Relaxed structures: LaPtAuSi2

Films of LaPtAuSi2 with (100) faces were cut to different thicknesses. Each has the bulk's composition, and bare surfaces. Indices refer to the conventional cell of the ordered crystal (P4/nmm). The in-plane lattice was held at the bulk's, and all atoms relaxed.

LaPtAuSi2 (P4/nmm), relaxed in PBEsol:
{"group": "P4/nmm", "origin": 2, "cell": {"a": 4.312, "c": 9.936}, "sites": [["Au", "2a", 0.25, 0.75, 0], ["La", "2c", 0.25, 0.25, 0.7437], ["Pt", "2c", 0.25, 0.25, 0.3857], ["Si", "2b", 0.25, 0.75, 0.5], ["Si", "2c", 0.25, 0.25, 0.1433]]}

The (100) surface of LaPtAuSi2 (P4/nmm), 6.5 Å film, relaxed in r2SCAN:
15
Lattice="4.346 0 0 0 10.0163 0 0 0 17.3124" pbc="T T F"
Au 2.173 0.143 6.47
Si 0 1.368 6.465
Si 2.173 4.948 6.491
La 0 7.429 6.546
Pt 0 3.825 6.652
La 2.173 2.505 8.656
Si 0 5.1 8.656
Pt 2.173 6.22 8.656
Si 2.173 8.606 8.656
Au 0 9.979 8.656
Pt 0 3.825 10.661
Au 2.173 0.143 10.842
Si 0 1.368 10.847
Si 2.173 4.948 10.821
La 0 7.429 10.766

The (100) surface of LaPtAuSi2 (P4/nmm), 6.5 Å film, relaxed in PBEsol:
15
Lattice="4.3124 0 0 0 9.9365 0 0 0 17.3124" pbc="T T F"
Au 2.156 0.113 6.531
Si 0 1.371 6.489
Si 2.156 4.916 6.486
Pt 0 3.798 6.638
La 0 7.375 6.57
La 2.156 2.5 8.656
Si 0 5.049 8.656
Pt 2.156 6.158 8.656
Si 2.156 8.531 8.656
Au 0 9.912 8.656
Pt 0 3.798 10.674
La 0 7.375 10.742
Au 2.156 0.113 10.782
Si 0 1.371 10.824
Si 2.156 4.916 10.826

The (100) surface of LaPtAuSi2 (P4/nmm), 8.6 Å film, relaxed in r2SCAN:
20
Lattice="4.346 0 0 0 10.0163 0 0 0 19.4686" pbc="T T F"
Si 0 1.383 6.437
Si 2.173 4.983 6.414
Au 2.173 0.114 6.487
La 0 7.385 6.548
Pt 0 3.823 6.585
La 2.173 2.527 8.636
Si 2.173 8.586 8.623
Si 0 5.01 8.658
Pt 2.173 6.166 8.66
Au 0 9.995 8.675
Au 2.173 0.021 10.794
Si 0 1.43 10.846
Pt 0 3.85 10.808
Si 2.173 5.006 10.811
La 0 7.489 10.832
La 2.173 2.631 12.92
Pt 2.173 6.194 12.884
Si 2.173 8.633 13.031
Au 0 9.902 12.982
Si 0 5.033 13.054

The (100) surface of LaPtAuSi2 (P4/nmm), 8.6 Å film, relaxed in PBEsol:
20
Lattice="4.3124 0 0 0 9.9365 0 0 0 19.4686" pbc="T T F"
Si 2.156 4.954 6.43
Au 2.156 0.095 6.533
Si 0 1.369 6.472
Pt 0 3.792 6.583
La 0 7.338 6.587
La 2.156 2.515 8.644
Si 2.156 8.516 8.649
Si 0 4.968 8.66
Pt 2.156 6.117 8.664
Au 0 9.919 8.685
Au 2.156 0.017 10.784
Si 0 1.42 10.819
Pt 0 3.819 10.805
Si 2.156 4.969 10.808
La 0 7.422 10.825
La 2.156 2.599 12.882
Pt 2.156 6.144 12.885
Au 0 9.842 12.936
Si 0 4.983 13.038
Si 2.156 8.567 12.997

The (100) surface of LaPtAuSi2 (P4/nmm), 10.8 Å film, relaxed in r2SCAN:
25
Lattice="4.346 0 0 0 10.0163 0 0 0 21.6248" pbc="T T F"
Si 2.173 4.967 6.396
Au 2.173 0.104 6.492
Si 0 1.364 6.48
La 0 7.409 6.525
Pt 0 3.813 6.552
Si 0 5.018 8.625
Pt 2.173 6.16 8.615
Si 2.173 8.582 8.611
Au 0 0.012 8.71
La 2.173 2.574 8.661
Si 0 1.463 10.812
Pt 0 3.897 10.812
Si 2.173 5.064 10.812
La 0 7.464 10.812
Au 2.173 10.004 10.812
Au 0 0.012 12.915
La 2.173 2.574 12.963
Si 0 5.018 13
Pt 2.173 6.16 13.01
Si 2.173 8.582 13.014
Au 2.173 0.104 15.133
Si 0 1.364 15.145
Pt 0 3.813 15.072
La 0 7.409 15.1
Si 2.173 4.967 15.229

The (100) surface of LaPtAuSi2 (P4/nmm), 10.8 Å film, relaxed in PBEsol:
25
Lattice="4.3124 0 0 0 9.9365 0 0 0 21.6248" pbc="T T F"
Si 2.156 4.936 6.418
Au 2.156 0.091 6.545
Si 0 1.356 6.524
Pt 0 3.785 6.56
La 0 7.358 6.572
Si 0 4.973 8.638
Pt 2.156 6.11 8.625
Si 2.156 8.514 8.647
Au 0 0.006 8.724
La 2.156 2.558 8.678
Si 0 1.449 10.812
Pt 0 3.859 10.812
Si 2.156 5.022 10.812
La 0 7.403 10.812
Au 2.156 9.929 10.812
Au 0 0.006 12.901
La 2.156 2.558 12.947
Si 0 4.973 12.987
Pt 2.156 6.11 13
Si 2.156 8.514 12.978
Au 2.156 0.091 15.08
Si 0 1.356 15.101
Pt 0 3.785 15.065
La 0 7.358 15.053
Si 2.156 4.936 15.207

The (100) surface of LaPtAuSi2 (P4/nmm), 12.9 Å film, relaxed in r2SCAN:
30
Lattice="4.346 0 0 0 10.0163 0 0 0 23.7811" pbc="T T F"
Si 2.173 4.971 6.375
Au 2.173 0.125 6.486
Si 0 1.37 6.451
Pt 0 3.819 6.53
La 0 7.398 6.528
La 2.173 2.564 8.638
Si 0 5.007 8.607
Pt 2.173 6.15 8.605
Si 2.173 8.573 8.623
Au 0 9.999 8.682
Si 0 1.446 10.795
Pt 0 3.876 10.775
Si 2.173 5.045 10.798
La 0 7.443 10.831
Au 2.173 10 10.818
Au 0 0.016 12.963
La 2.173 2.573 12.951
Si 0 4.971 12.983
Pt 2.173 6.14 13.006
Si 2.173 8.57 12.986
Au 2.173 0.017 15.099
La 0 7.452 15.143
Si 0 1.444 15.158
Pt 0 3.866 15.176
Si 2.173 5.009 15.174
La 2.173 2.618 17.253
Pt 2.173 6.197 17.251
Si 2.173 8.646 17.33
Au 0 9.891 17.295
Si 0 5.045 17.407

The (100) surface of LaPtAuSi2 (P4/nmm), 12.9 Å film, relaxed in PBEsol:
30
Lattice="4.3124 0 0 0 9.9365 0 0 0 23.7811" pbc="T T F"
Si 2.156 4.94 6.403
Si 0 1.357 6.499
Pt 0 3.786 6.548
Au 2.156 0.102 6.551
La 0 7.348 6.581
Si 0 4.963 8.628
Pt 2.156 6.103 8.622
La 2.156 2.55 8.661
Si 2.156 8.505 8.664
Au 0 9.923 8.71
Si 0 1.433 10.808
Pt 0 3.84 10.785
Si 2.156 5.005 10.803
La 0 7.381 10.839
Au 2.156 9.928 10.827
La 2.156 2.556 12.942
Au 0 0.009 12.954
Si 0 4.932 12.978
Pt 2.156 6.097 12.996
Si 2.156 8.503 12.973
Au 2.156 0.013 15.071
Si 0 1.431 15.117
La 0 7.387 15.12
Pt 0 3.833 15.159
Si 2.156 4.973 15.153
La 2.156 2.588 17.2
Pt 2.156 6.15 17.233
Au 0 9.834 17.23
Si 2.156 8.579 17.283
Si 0 4.997 17.378
